Relaxed structures: Fm-3m SrO(100) on F-43m BN(100)

1 cell of SrO(100) on 2 of BN(100), with [01-1] along [001]; the film is strained by −0.8% and −0.8% in the plane and +0.7% along its normal. The learned potential PET-MAD placed the film on the substrate, for up to three pairs of terminations. DFT then relaxed up to 6 Å on each side of the interface, with the rest of the substrate held and the rest of the film rigid, and the same atoms of each slab alone.

The interface (16 B, 16 N, 7 O and 7 Sr atoms), relaxed in r2SCAN+rVV10:
46
Lattice="2.5531 2.5531 0 -2.5531 2.5531 0 0 0 44.8" pbc="T T F"
B 2.55 2.555 7.082
N -0.001 1.27 7.465
N -0.001 3.839 7.463
B -1.276 1.277 8.37
B 1.276 1.277 8.37
N -1.264 2.553 9.277
N 1.264 2.553 9.277
B 0 0 10.184
B 0.001 2.554 10.184
N 0 1.276 11.074
N 0 3.83 11.074
B -1.276 1.276 11.976
B 1.276 1.276 11.976
N -1.277 2.553 12.879
N 1.277 2.553 12.879
B 0 0 13.782
B 0 2.553 13.782
N 0 1.276 14.684
N 0 3.83 14.684
B -1.276 1.276 15.587
B 1.276 1.276 15.587
N -1.277 2.553 16.49
N 1.277 2.553 16.49
B 0 0.002 17.39
B 0 2.553 17.394
N 0 1.267 18.294
N 0 3.846 18.29
B -1.27 3.828 19.197
B 1.27 3.828 19.197
N -1.233 2.566 20.105
N 1.235 2.566 20.105
B 0.001 2.455 20.787
O 0.001 2.293 22.242
Sr 0.001 4.884 22.158
Sr 0.002 2.36 24.836
O 0.002 4.92 24.83
O 0.003 2.367 27.397
Sr 0.003 4.92 27.397
Sr 0.003 2.367 29.989
O 0.003 4.92 29.989
O 0.003 2.367 32.581
Sr 0.003 4.92 32.581
Sr 0.004 2.368 35.172
O 0.001 4.919 35.169
O 0.002 2.36 37.662
Sr 0.002 4.918 37.736

The strained slab of Fm-3m SrO(100) alone (7 O and 7 Sr atoms), relaxed in r2SCAN+rVV10:
14
Lattice="2.5531 2.5531 0 -2.5531 2.5531 0 0 0 28.8" pbc="T T F"
O 0.003 2.417 6.731
Sr 0.003 4.971 6.67
Sr 0.003 2.419 9.228
O 0.003 4.972 9.202
O 0.004 2.42 11.808
Sr 0.004 4.973 11.808
Sr 0.004 2.42 14.4
O 0.004 4.973 14.4
O 0.004 2.42 16.992
Sr 0.004 4.973 16.992
Sr 0.004 2.42 19.583
O 0.002 4.972 19.58
O 0.002 2.413 22.073
Sr 0.003 4.97 22.147
